Relaxed structures from a DFT study of interstitial Al at the Si core of the basal 90° Shockley partial in SiC (P63mc)

They can include metastable forms and reference structures, such as a clean host or a free molecule. Learned potentials proposed many of the starting structures, and made any amorphous part.

The defect in the dipole's cell (AlC448Si448, charge +1), relaxed in r2SCAN:
897
Lattice="19.5527 -20.1928 -1.5565 17.7566 20.1928 1.5522 0 0 12.3107" pbc="T T T"
Si 8.973 -2.389 -0.184
C 8.889 -5.507 -0.064
C 17.595 -17.965 -0.014
Si 19.386 -17.341 -0.009
C 19.462 -15.449 -0.012
Si 15.95 -14.792 -0.016
Si 21.251 -14.824 -0.012
C 15.973 -12.905 -0.014
C 21.286 -12.922 -0.013
Si 14.21 -12.273 -0.016
Si 19.516 -12.288 -0.013
Si 24.855 -12.312 -0.02
C 14.205 -10.403 -0.015
C 19.521 -10.397 -0.011
C 24.866 -10.4 -0.014
Si 12.429 -9.792 -0.019
Si 17.743 -9.766 -0.012
Si 23.083 -9.759 -0.012
Si 28.433 -9.764 -0.018
C 12.41 -7.92 -0.021
C 17.718 -7.875 -0.009
C 23.073 -7.849 -0.008
C 28.443 -7.83 -0.014
Si 8.882 -7.355 -0.038
Si 14.169 -7.285 -0.013
Si 19.487 -7.244 -0.007
Si 24.854 -7.206 -0.009
Si 30.238 -7.211 -0.02
C 14.127 -5.409 -0.007
C 19.432 -5.354 -0.002
C 24.823 -5.295 -0.005
C 30.268 -5.29 -0.024
Si 10.643 -4.889 -0.019
Si 5.411 -4.815 -0.023
Si 15.87 -4.751 -0.002
Si 21.195 -4.711 -0.001
Si 32.096 -4.699 -0.014
Si 26.61 -4.638 -0.007
C 10.651 -3.059 -0.007
C 5.494 -2.929 -0.019
C 15.768 -2.86 0.009
C 21.076 -2.816 0.004
C 32.195 -2.799 -0.021
C 26.551 -2.711 -0.002
Si 13.983 -2.256 0.008
Si 3.796 -2.24 0.01
Si 19.254 -2.201 0.007
Si 24.638 -2.125 0.007
Si 30.428 -2.103 -0.024
C 13.777 -0.369 0.033
C 19.036 -0.316 0.016
C 36.025 -0.305 -0.003
Si 17.226 0.309 0.022
C 4.061 -0.348 0.072
Si 5.937 0.241 0.123
Si 11.986 0.227 0.074
C 28.337 -0.351 0.985
Si 9.404 0.202 1.202
C 8.072 -3.031 1.363
Si 27.685 -2.152 1.427
C 8.966 2.093 1.414
C 20.242 -17.981 1.533
C 22.125 -15.467 1.529
C 16.812 -15.434 1.523
Si 23.924 -14.852 1.521
Si 18.592 -14.808 1.525
C 13.325 -12.89 1.522
C 18.626 -12.914 1.525
C 23.955 -12.94 1.521
Si 16.86 -12.281 1.524
Si 22.181 -12.297 1.525
C 11.549 -10.416 1.521
C 16.86 -10.399 1.525
C 22.191 -10.396 1.528
C 27.54 -10.409 1.52
Si 9.772 -9.81 1.516
Si 15.085 -9.777 1.524
Si 20.409 -9.763 1.528
Si 25.761 -9.756 1.524
C 9.764 -7.947 1.507
C 15.061 -7.896 1.525
C 20.39 -7.863 1.532
C 25.762 -7.83 1.529
Si 11.528 -7.327 1.523
Si 16.822 -7.258 1.53
Si 22.166 -7.227 1.532
Si 27.547 -7.187 1.528
C 6.257 -5.459 1.514
C 11.507 -5.468 1.529
C 16.769 -5.374 1.535
C 22.117 -5.332 1.537
C 27.556 -5.254 1.528
Si 8.03 -4.88 1.456
Si 13.239 -4.79 1.531
Si 18.522 -4.728 1.538
Si 23.888 -4.675 1.536
Si 29.397 -4.669 1.532
C 2.895 -2.874 1.541
C 13.164 -2.899 1.545
C 18.406 -2.836 1.546
C 23.773 -2.78 1.541
C 29.482 -2.773 1.528
Si 6.375 -2.361 1.526
Si 11.393 -2.313 1.528
Si 16.603 -2.219 1.55
Si 21.931 -2.176 1.545
Si 33.137 -2.178 1.529
C 33.41 -0.285 1.53
Si 35.198 0.335 1.541
Si 30.011 0.39 1.453
C 19.715 2.219 1.549
C 30.094 2.288 1.512
C 24.899 2.452 1.545
Si 5.187 2.795 1.544
Si 10.75 2.755 1.517
Si 21.458 2.86 1.548
Si 26.652 2.921 1.515
Si 31.88 2.898 1.524
C 5.252 4.696 1.535
C 10.686 4.659 1.532
C 16.062 4.711 1.546
C 21.391 4.746 1.544
C 26.689 4.797 1.538
C 31.929 4.78 1.532
Si 7.059 5.306 1.508
Si 12.466 5.314 1.541
Si 17.831 5.355 1.545
Si 23.139 5.405 1.542
Si 28.431 5.454 1.534
C 7.078 7.228 1.526
C 12.442 7.226 1.541
C 17.795 7.25 1.543
C 23.115 7.282 1.539
C 28.427 7.315 1.535
Si 10.654 7.852 1.537
Si 16.01 7.869 1.543
Si 21.337 7.887 1.541
Si 26.652 7.912 1.536
C 10.658 9.772 1.54
C 16.006 9.764 1.543
C 21.328 9.764 1.54
C 26.644 9.771 1.531
Si 14.229 10.4 1.543
Si 19.557 10.395 1.542
Si 24.867 10.38 1.535
C 24.866 12.247 1.532
C 14.253 12.308 1.545
C 19.573 12.285 1.543
Si 16.043 12.926 1.545
Si 21.348 12.896 1.54
C 16.1 14.821 1.548
C 21.392 14.778 1.542
Si 17.898 15.447 1.548
C 11.151 -0.424 1.594
C 1.355 -0.319 1.552
C 16.381 -0.334 1.569
C 21.685 -0.293 1.551
Si 3.161 0.301 1.568
Si 14.561 0.283 1.589
Si 19.881 0.327 1.551
Al 24.898 0.521 1.566
C 3.36 2.192 1.551
C 14.375 2.176 1.554
Si 16.144 2.82 1.551
C 18.014 17.343 1.555
Si 16.269 17.991 1.552
C 6.747 -0.525 1.758
Si 27.128 0.317 2.063
C 8.277 -0.53 2.472
Si 8.808 -2.36 2.906
Si 8.882 -7.342 3.041
C 8.878 -5.483 3.018
Si 10.617 -4.834 3.049
C 26.58 -2.617 3.023
C 30.766 -0.237 3.028
Si 32.568 0.364 3.048
Si 7.943 2.717 2.972
C 7.955 4.64 3.026
C 17.583 -17.965 3.062
Si 19.377 -17.342 3.067
C 19.457 -15.449 3.065
Si 15.959 -14.779 3.063
Si 21.247 -14.824 3.065
C 15.979 -12.898 3.064
C 21.284 -12.922 3.063
Si 14.21 -12.279 3.062
Si 19.514 -12.289 3.065
Si 24.857 -12.314 3.057
C 14.206 -10.409 3.063
C 19.52 -10.398 3.066
C 24.867 -10.4 3.062
Si 12.432 -9.797 3.059
Si 17.742 -9.768 3.066
Si 23.086 -9.757 3.066
Si 28.433 -9.763 3.061
C 12.417 -7.93 3.056
C 17.718 -7.876 3.068
C 23.078 -7.843 3.07
C 28.442 -7.829 3.067
Si 14.171 -7.286 3.062
Si 19.487 -7.244 3.071
Si 24.86 -7.197 3.069
Si 30.237 -7.212 3.075
C 14.13 -5.41 3.066
C 19.432 -5.354 3.076
C 24.834 -5.276 3.072
C 30.265 -5.292 3.086
Si 5.411 -4.821 3.063
Si 15.87 -4.749 3.074
Si 21.196 -4.71 3.078
Si 32.092 -4.698 3.073
Si 26.622 -4.602 3.055
C 5.499 -2.943 3.072
C 10.574 -2.94 3.058
C 15.764 -2.856 3.084
C 21.077 -2.815 3.086
C 32.179 -2.795 3.077
Si 3.79 -2.25 3.08
Si 13.974 -2.25 3.089
Si 19.256 -2.2 3.086
Si 24.63 -2.106 3.074
Si 30.401 -2.117 3.076
C 3.977 -0.352 3.111
C 13.69 -0.368 3.145
C 19.038 -0.316 3.089
C 36.027 -0.305 3.085
Si 5.77 0.238 3.147
Si 0.523 0.32 3.098
Si 17.235 0.31 3.095
Si 22.483 0.344 3.119
C 6.072 2.129 3.067
C 11.658 2.118 3.088
C 17.061 2.203 3.088
C 22.337 2.243 3.095
C 27.556 2.299 3.128
C 32.715 2.256 3.067
Si 2.497 2.83 3.093
Si 13.447 2.781 3.093
Si 18.813 2.842 3.086
Si 24.053 2.94 3.089
Si 34.499 2.871 3.072
Si 29.309 2.974 3.062
C 13.373 4.68 3.082
C 18.734 4.729 3.083
C 24.02 4.809 3.098
C 29.303 4.826 3.069
Si 9.758 5.277 3.066
Si 15.152 5.334 3.085
Si 20.493 5.373 3.081
Si 25.781 5.423 3.071
Si 31.077 5.431 3.072
C 9.758 7.207 3.075
C 15.119 7.238 3.082
C 20.459 7.261 3.08
C 25.772 7.293 3.071
Si 7.978 7.861 3.068
Si 13.331 7.859 3.082
Si 18.679 7.877 3.081
Si 23.992 7.898 3.076
Si 29.311 7.916 3.074
C 13.331 9.766 3.082
C 18.671 9.764 3.081
C 23.985 9.764 3.074
Si 11.554 10.416 3.08
Si 16.898 10.397 3.082
Si 22.211 10.388 3.078
C 11.57 12.343 3.083
C 16.92 12.295 3.083
C 22.218 12.267 3.078
Si 13.37 12.947 3.084
Si 18.701 12.916 3.083
Si 23.991 12.866 3.071
C 13.417 14.849 3.087
C 18.757 14.805 3.086
Si 20.543 15.425 3.083
Si 15.231 15.462 3.087
C 15.342 17.361 3.091
Si 18.92 17.977 3.095
C 24.231 -0.289 3.186
Si 11.815 0.217 3.19
Si 27.939 0.581 4.011
Si 8.341 0.211 4.294
C 8.059 -3.01 4.496
C 8.796 2.079 4.503
C 20.237 -17.98 4.606
C 22.123 -15.466 4.602
C 16.811 -15.435 4.603
Si 23.923 -14.851 4.596
Si 18.592 -14.809 4.605
C 13.322 -12.894 4.601
C 18.625 -12.914 4.604
C 23.955 -12.94 4.596
Si 16.86 -12.281 4.604
Si 22.181 -12.297 4.601
C 11.548 -10.415 4.596
C 16.859 -10.4 4.605
C 22.191 -10.396 4.603
C 27.539 -10.411 4.596
Si 9.772 -9.811 4.59
Si 15.084 -9.777 4.602
Si 20.409 -9.763 4.605
Si 25.761 -9.757 4.601
C 9.765 -7.949 4.579
C 15.06 -7.894 4.603
C 20.391 -7.863 4.609
C 25.761 -7.831 4.606
Si 11.527 -7.325 4.586
Si 16.821 -7.258 4.607
Si 22.166 -7.228 4.61
Si 27.543 -7.183 4.603
C 6.258 -5.465 4.595
C 11.506 -5.462 4.582
C 16.767 -5.374 4.612
C 22.12 -5.331 4.615
C 27.533 -5.238 4.608
Si 8.021 -4.87 4.555
Si 13.245 -4.8 4.605
Si 18.52 -4.729 4.615
Si 23.896 -4.679 4.621
Si 29.339 -4.61 4.611
C 2.896 -2.868 4.621
C 13.179 -2.921 4.617
C 18.403 -2.836 4.622
C 23.798 -2.785 4.634
C 29.338 -2.619 4.616
Si 11.413 -2.366 4.628
Si 6.379 -2.301 4.608
Si 16.602 -2.219 4.623
Si 21.931 -2.176 4.628
Si 33.136 -2.179 4.608
C 1.369 -0.319 4.646
C 16.392 -0.333 4.631
C 21.639 -0.298 4.645
C 33.365 -0.282 4.604
Si 14.585 0.285 4.645
Si 19.855 0.326 4.636
Si 35.173 0.337 4.614
Si 30.084 0.535 4.576
C 3.374 2.187 4.635
C 14.39 2.179 4.627
C 19.703 2.22 4.629
C 24.931 2.287 4.634
C 30.163 2.39 4.616
Si 10.681 2.683 4.6
Si 5.207 2.78 4.628
Si 16.151 2.824 4.626
Si 21.443 2.867 4.624
Si 31.917 2.945 4.613
Si 26.631 2.967 4.642
C 10.653 4.618 4.611
C 5.259 4.686 4.615
C 16.066 4.713 4.622
C 21.384 4.753 4.623
C 26.661 4.818 4.62
C 31.948 4.809 4.613
Si 7.066 5.292 4.588
Si 12.449 5.294 4.618
Si 17.833 5.356 4.622
Si 23.128 5.425 4.619
Si 28.426 5.438 4.613
C 7.081 7.221 4.603
C 12.434 7.215 4.618
C 17.796 7.251 4.62
C 23.109 7.295 4.617
C 28.425 7.304 4.612
Si 10.652 7.853 4.614
Si 16.011 7.869 4.62
Si 21.333 7.892 4.618
Si 26.65 7.91 4.608
C 10.657 9.772 4.617
C 16.006 9.764 4.62
C 21.325 9.767 4.617
C 26.643 9.768 4.606
Si 14.23 10.402 4.62
Si 19.555 10.396 4.62
Si 24.868 10.383 4.611
C 14.253 12.309 4.622
C 19.571 12.285 4.621
C 24.867 12.251 4.608
Si 16.043 12.927 4.623
Si 21.347 12.896 4.618
C 16.1 14.822 4.625
C 21.391 14.776 4.62
Si 17.898 15.448 4.626
C 18.013 17.346 4.633
Si 16.267 17.992 4.631
Si 27.364 -2.077 4.662
C 6.596 -0.405 4.688
Si 3.188 0.296 4.669
Si 25.015 0.388 4.676
C 11.021 -0.537 4.838
C 26.743 -0.273 5.017
C 9.481 -0.557 5.514
Si 8.974 -2.389 5.971
C 17.59 -17.967 6.141
Si 19.383 -17.343 6.146
C 19.461 -15.451 6.143
Si 15.946 -14.794 6.141
Si 21.25 -14.825 6.143
C 15.971 -12.907 6.141
C 21.286 -12.923 6.141
Si 14.207 -12.277 6.139
Si 19.515 -12.289 6.142
Si 24.855 -12.313 6.134
C 14.203 -10.406 6.139
C 19.521 -10.398 6.143
C 24.865 -10.401 6.139
Si 12.428 -9.792 6.135
Si 17.742 -9.767 6.143
Si 23.083 -9.761 6.143
Si 28.433 -9.766 6.135
C 12.41 -7.92 6.133
C 17.718 -7.876 6.145
C 23.073 -7.851 6.148
C 28.443 -7.834 6.137
Si 8.882 -7.355 6.117
Si 14.169 -7.285 6.142
Si 19.486 -7.245 6.148
Si 24.854 -7.212 6.149
Si 30.237 -7.213 6.135
C 8.889 -5.507 6.091
C 14.127 -5.409 6.148
C 30.265 -5.292 6.132
Si 10.643 -4.889 6.136
Si 5.411 -4.815 6.133
Si 32.09 -4.698 6.142
C 10.652 -3.059 6.148
C 5.494 -2.929 6.136
C 32.178 -2.794 6.139
Si 30.401 -2.122 6.137
C 30.73 -0.233 6.134
Si 32.548 0.367 6.145
C 11.684 2.119 6.144
Si 7.954 2.721 6.091
C 7.959 4.644 6.125
C 24.016 4.811 6.15
Si 9.759 5.281 6.145
C 25.765 7.312 6.148
Si 7.979 7.86 6.145
Si 29.31 7.918 6.15
Si 23.991 12.864 6.15
C 19.429 -5.356 6.153
C 24.824 -5.304 6.158
Si 15.87 -4.751 6.152
Si 21.192 -4.714 6.155
Si 26.611 -4.65 6.175
C 15.768 -2.86 6.163
C 21.067 -2.82 6.161
C 26.552 -2.729 6.223
Si 13.983 -2.256 6.162
Si 3.796 -2.24 6.165
Si 19.247 -2.201 6.163
Si 24.628 -2.13 6.196
C 13.778 -0.368 6.187
C 4.063 -0.348 6.227
C 19.017 -0.316 6.175
C 24.23 -0.25 6.219
C 36.007 -0.304 6.155
Si 11.986 0.227 6.229
Si 0.505 0.321 6.169
Si 17.215 0.309 6.179
Si 22.453 0.353 6.184
C 6.103 2.138 6.183
C 17.054 2.203 6.17
C 22.325 2.248 6.165
C 32.716 2.255 6.152
C 27.494 2.358 6.202
Si 2.492 2.832 6.166
Si 13.459 2.793 6.157
Si 18.808 2.842 6.167
Si 24.034 2.948 6.152
Si 34.499 2.87 6.157
Si 29.273 2.955 6.165
C 13.378 4.687 6.158
C 18.731 4.73 6.163
C 29.291 4.816 6.157
Si 15.155 5.337 6.159
Si 20.489 5.376 6.16
Si 31.068 5.425 6.152
Si 25.767 5.454 6.15
C 9.759 7.209 6.152
C 15.121 7.239 6.159
C 20.458 7.263 6.158
Si 13.333 7.857 6.156
Si 18.678 7.878 6.16
Si 23.987 7.908 6.153
C 13.333 9.764 6.157
C 18.67 9.765 6.159
C 23.982 9.771 6.152
Si 11.556 10.41 6.157
Si 16.897 10.398 6.16
Si 22.209 10.391 6.155
C 11.576 12.329 6.161
C 16.919 12.296 6.161
C 22.217 12.268 6.156
Si 13.372 12.944 6.161
Si 18.701 12.917 6.161
C 13.422 14.846 6.164
C 18.757 14.807 6.164
Si 20.543 15.428 6.162
Si 15.231 15.463 6.164
C 15.34 17.363 6.168
Si 18.921 17.978 6.176
Si 5.938 0.241 6.278
Si 27.163 0.557 6.569
Si 9.404 0.202 7.358
C 8.073 -3.031 7.518
Si 8.03 -4.879 7.611
C 8.966 2.093 7.569
C 20.244 -17.981 7.686
C 22.125 -15.467 7.683
C 16.812 -15.433 7.678
Si 23.925 -14.853 7.676
Si 18.593 -14.808 7.68
C 13.323 -12.889 7.678
C 18.626 -12.914 7.68
C 23.956 -12.941 7.675
Si 16.86 -12.281 7.678
Si 22.181 -12.298 7.68
C 11.548 -10.412 7.675
C 16.86 -10.4 7.679
C 22.19 -10.398 7.682
C 27.541 -10.412 7.675
Si 9.771 -9.808 7.672
Si 15.084 -9.777 7.678
Si 20.408 -9.765 7.683
Si 25.761 -9.763 7.679
C 9.764 -7.946 7.663
C 15.06 -7.896 7.679
C 20.387 -7.866 7.686
C 25.762 -7.842 7.684
Si 11.528 -7.327 7.678
Si 16.821 -7.259 7.684
Si 22.162 -7.234 7.687
Si 27.551 -7.205 7.683
C 6.258 -5.458 7.669
C 11.507 -5.467 7.684
C 16.767 -5.374 7.69
C 22.11 -5.339 7.693
C 27.561 -5.287 7.687
Si 13.239 -4.789 7.686
Si 18.519 -4.73 7.694
Si 23.881 -4.691 7.693
Si 29.39 -4.673 7.687
C 2.894 -2.874 7.695
C 13.164 -2.899 7.7
C 18.401 -2.837 7.702
C 23.752 -2.795 7.703
C 29.465 -2.771 7.689
Si 6.375 -2.361 7.681
Si 11.393 -2.313 7.683
Si 16.599 -2.219 7.706
Si 21.911 -2.181 7.703
Si 27.661 -2.155 7.702
Si 33.125 -2.179 7.688
C 11.152 -0.423 7.75
C 1.355 -0.319 7.703
C 16.374 -0.333 7.727
C 21.642 -0.298 7.715
C 33.359 -0.283 7.688
Si 3.161 0.301 7.721
Si 14.557 0.283 7.746
Si 19.854 0.326 7.712
Si 35.173 0.335 7.694
Si 29.964 0.402 7.694
Si 25.001 0.564 7.704
C 3.36 2.192 7.705
C 14.373 2.176 7.71
C 19.706 2.22 7.706
C 30.092 2.283 7.691
C 24.885 2.415 7.707
Si 5.187 2.795 7.699
Si 10.75 2.755 7.672
Si 16.142 2.821 7.707
Si 21.444 2.87 7.705
Si 31.874 2.896 7.691
Si 26.626 3.051 7.707
C 5.252 4.696 7.69
C 10.686 4.658 7.687
C 16.061 4.712 7.701
C 21.385 4.753 7.701
C 31.923 4.777 7.691
C 26.653 4.877 7.699
Si 7.059 5.306 7.663
Si 12.467 5.314 7.696
Si 17.83 5.356 7.701
Si 23.132 5.414 7.699
Si 28.425 5.463 7.69
C 7.079 7.228 7.681
C 12.443 7.225 7.696
C 17.794 7.251 7.699
C 23.113 7.288 7.694
C 28.425 7.321 7.689
Si 10.654 7.851 7.693
Si 16.009 7.869 7.699
Si 21.334 7.89 7.696
Si 26.647 7.918 7.689
C 10.658 9.771 7.695
C 16.006 9.764 7.699
C 21.326 9.766 7.695
C 26.643 9.775 7.685
Si 14.229 10.4 7.698
Si 19.556 10.396 7.697
Si 24.865 10.385 7.69
C 24.866 12.249 7.687
C 14.252 12.308 7.701
C 19.572 12.286 7.698
Si 16.042 12.927 7.701
Si 21.348 12.898 7.695
C 16.099 14.823 7.703
C 21.392 14.779 7.697
Si 17.896 15.448 7.704
C 18.009 17.345 7.71
Si 16.261 17.992 7.708
C 28.236 -0.289 7.76
C 6.748 -0.525 7.914
C 8.278 -0.53 8.628
Si 8.809 -2.36 9.062
Si 27.33 0.553 9.08
Si 7.943 2.717 9.127
C 17.592 -17.964 9.216
Si 19.383 -17.34 9.222
C 19.46 -15.448 9.22
Si 15.962 -14.776 9.217
Si 21.249 -14.823 9.22
C 15.981 -12.896 9.218
C 21.285 -12.922 9.219
Si 14.212 -12.276 9.216
Si 19.515 -12.289 9.22
Si 24.857 -12.316 9.213
C 14.206 -10.406 9.217
C 19.52 -10.398 9.221
C 24.867 -10.404 9.218
Si 12.432 -9.796 9.215
Si 17.741 -9.768 9.221
Si 23.083 -9.763 9.221
Si 28.434 -9.768 9.217
C 12.416 -7.93 9.212
C 17.716 -7.877 9.223
C 23.073 -7.852 9.225
C 28.445 -7.84 9.223
Si 8.882 -7.342 9.198
Si 14.171 -7.286 9.217
Si 19.485 -7.246 9.226
Si 24.855 -7.213 9.223
Si 30.237 -7.214 9.229
C 8.878 -5.483 9.174
C 14.13 -5.41 9.221
C 19.428 -5.357 9.232
C 24.825 -5.304 9.223
C 30.266 -5.292 9.239
Si 5.411 -4.82 9.219
Si 10.617 -4.834 9.204
Si 15.869 -4.749 9.23
Si 21.19 -4.715 9.233
Si 26.613 -4.65 9.205
Si 32.091 -4.697 9.229
C 5.499 -2.943 9.227
C 10.574 -2.94 9.213
C 15.763 -2.856 9.241
C 21.065 -2.822 9.242
C 32.18 -2.792 9.236
C 26.556 -2.72 9.17
Si 3.79 -2.25 9.235
Si 13.973 -2.25 9.246
Si 19.248 -2.202 9.243
Si 24.639 -2.131 9.208
Si 30.403 -2.113 9.242
C 19.026 -0.317 9.25
C 36.029 -0.305 9.227
C 24.288 -0.245 9.217
C 30.737 -0.224 9.246
Si 0.524 0.32 9.246
Si 22.481 0.355 9.237
Si 32.552 0.368 9.237
C 6.072 2.129 9.222
C 11.657 2.118 9.244
C 17.059 2.203 9.245
C 22.331 2.249 9.245
C 32.72 2.257 9.226
C 27.504 2.373 9.218
Si 2.498 2.83 9.247
Si 13.446 2.781 9.249
Si 18.811 2.843 9.244
Si 34.501 2.871 9.229
Si 29.285 2.971 9.222
C 7.955 4.64 9.181
C 13.373 4.68 9.238
C 18.733 4.73 9.24
C 24.016 4.814 9.248
C 29.292 4.828 9.224
Si 9.759 5.277 9.221
Si 15.152 5.334 9.241
Si 20.49 5.376 9.24
Si 31.07 5.431 9.23
Si 25.765 5.464 9.241
C 9.758 7.206 9.23
C 15.12 7.238 9.238
C 20.459 7.263 9.236
C 25.763 7.32 9.232
Si 7.979 7.859 9.223
Si 13.331 7.858 9.237
Si 18.678 7.878 9.237
Si 23.986 7.912 9.233
Si 29.311 7.922 9.228
C 13.332 9.766 9.237
C 18.67 9.765 9.236
C 23.981 9.773 9.23
Si 11.554 10.415 9.235
Si 16.897 10.397 9.237
Si 22.208 10.392 9.233
C 11.57 12.342 9.238
C 16.92 12.296 9.238
C 22.216 12.27 9.233
Si 13.369 12.947 9.239
Si 18.701 12.916 9.238
Si 23.99 12.867 9.226
C 18.757 14.806 9.24
C 13.415 14.851 9.241
Si 20.543 15.425 9.238
Si 15.228 15.464 9.242
C 15.334 17.365 9.246
Si 18.92 17.977 9.249
C 3.977 -0.352 9.265
C 13.689 -0.368 9.302
Si 5.77 0.238 9.301
Si 11.814 0.217 9.346
Si 17.229 0.31 9.254
Si 24.038 2.95 9.26
Si 8.34 0.211 10.449
C 26.805 -0.265 10.615
Si 9.772 -9.81 10.748
C 9.765 -7.948 10.736
Si 11.527 -7.325 10.742
C 11.506 -5.461 10.737
Si 8.021 -4.87 10.71
C 8.058 -3.01 10.651
Si 27.371 -2.098 10.733
C 33.411 -0.285 10.749
C 8.796 2.079 10.659
Si 7.066 5.292 10.743
C 20.241 -17.979 10.761
C 22.124 -15.465 10.758
C 16.816 -15.43 10.757
Si 23.924 -14.851 10.752
Si 18.595 -14.807 10.76
C 13.328 -12.883 10.756
C 18.627 -12.913 10.76
C 23.955 -12.94 10.752
Si 16.861 -12.28 10.759
Si 22.181 -12.298 10.757
C 11.549 -10.414 10.753
C 16.86 -10.399 10.76
C 22.19 -10.398 10.76
C 27.539 -10.412 10.753
Si 15.084 -9.776 10.757
Si 20.408 -9.764 10.761
Si 25.76 -9.76 10.757
C 15.06 -7.894 10.758
C 20.389 -7.864 10.764
C 25.76 -7.836 10.762
Si 16.821 -7.258 10.763
Si 22.165 -7.23 10.764
Si 27.546 -7.191 10.759
C 6.258 -5.465 10.751
C 16.767 -5.374 10.768
C 22.118 -5.334 10.769
C 27.537 -5.256 10.758
Si 13.245 -4.801 10.761
Si 18.52 -4.73 10.772
Si 23.893 -4.685 10.762
Si 29.343 -4.613 10.764
C 2.897 -2.868 10.776
C 13.178 -2.921 10.773
C 18.402 -2.837 10.78
C 23.795 -2.788 10.761
C 29.342 -2.622 10.763
Si 11.412 -2.366 10.784
Si 6.379 -2.301 10.764
Si 16.602 -2.219 10.781
Si 21.934 -2.181 10.774
Si 33.151 -2.177 10.762
C 6.595 -0.405 10.843
C 1.37 -0.319 10.797
C 16.392 -0.334 10.79
C 21.667 -0.299 10.775
Si 3.189 0.296 10.823
Si 14.585 0.285 10.802
Si 19.869 0.326 10.783
Si 35.195 0.336 10.762
Si 25.054 0.395 10.777
Si 30.047 0.554 10.805
C 3.375 2.187 10.789
C 14.39 2.178 10.783
C 19.707 2.219 10.783
C 24.943 2.295 10.775
C 30.168 2.407 10.755
Si 10.68 2.683 10.756
Si 5.208 2.78 10.783
Si 16.151 2.824 10.783
Si 21.447 2.866 10.785
Si 31.92 2.949 10.762
Si 26.646 2.992 10.766
C 10.653 4.618 10.767
C 5.259 4.686 10.77
C 16.066 4.713 10.779
C 21.385 4.752 10.778
C 26.658 4.84 10.765
C 31.951 4.815 10.767
Si 12.45 5.294 10.773
Si 17.833 5.356 10.779
Si 23.128 5.428 10.777
Si 28.424 5.454 10.766
C 7.082 7.22 10.759
C 12.435 7.214 10.774
C 17.796 7.251 10.776
C 23.109 7.297 10.771
C 28.425 7.316 10.766
Si 10.653 7.851 10.77
Si 16.011 7.869 10.776
Si 21.333 7.894 10.775
Si 26.649 7.916 10.771
C 10.659 9.77 10.773
C 16.006 9.764 10.776
C 21.325 9.768 10.773
C 26.642 9.772 10.765
Si 14.23 10.401 10.775
Si 19.555 10.396 10.775
Si 24.867 10.385 10.768
C 14.253 12.309 10.776
C 19.571 12.285 10.776
C 24.867 12.253 10.764
Si 16.043 12.927 10.777
Si 21.347 12.896 10.774
C 16.101 14.822 10.779
C 21.391 14.777 10.776
Si 17.899 15.448 10.78
C 18.014 17.346 10.786
Si 16.269 17.992 10.784
C 11.021 -0.537 10.994
C 9.48 -0.557 11.67
Si 27.936 0.567 11.767
C 27.552 2.344 12.249
Si 7.954 2.721 12.246
C 24.275 -0.293 12.257
C 30.877 -0.231 12.273
Si 0.514 0.321 12.324
Si 22.505 0.343 12.307
Si 32.619 0.367 12.29
C 6.102 2.138 12.339
C 11.684 2.119 12.299
C 17.058 2.202 12.325
C 22.343 2.242 12.314
C 32.732 2.26 12.301
Si 2.494 2.833 12.322
Si 13.459 2.793 12.312
Si 18.813 2.841 12.323
Si 24.056 2.945 12.313
Si 34.508 2.875 12.309
Si 29.295 3.004 12.29
C 7.959 4.644 12.281
C 13.378 4.687 12.313
C 18.734 4.728 12.318
C 24.02 4.813 12.298
C 29.306 4.849 12.306
Si 9.759 5.281 12.301
Si 15.155 5.337 12.315
Si 20.492 5.373 12.318
Si 25.78 5.432 12.315
Si 31.079 5.44 12.305
C 9.759 7.209 12.307
C 15.121 7.239 12.314
C 20.459 7.261 12.314
C 25.772 7.299 12.312
Si 7.979 7.86 12.301
Si 13.333 7.857 12.312
Si 18.679 7.877 12.315
Si 23.991 7.901 12.311
Si 29.312 7.919 12.307
C 13.334 9.764 12.313
C 18.671 9.764 12.314
C 23.984 9.766 12.308
Si 11.556 10.41 12.313
Si 16.898 10.397 12.315
Si 22.21 10.388 12.311
C 11.577 12.329 12.316
C 16.919 12.296 12.316
C 22.218 12.267 12.311
Si 13.373 12.944 12.316
Si 18.701 12.916 12.316
Si 23.991 12.864 12.306
C 13.424 14.845 12.317
C 18.757 14.807 12.318
Si 20.543 15.427 12.318
Si 15.234 15.461 12.319
C 15.35 17.359 12.322
Si 18.922 17.977 12.33
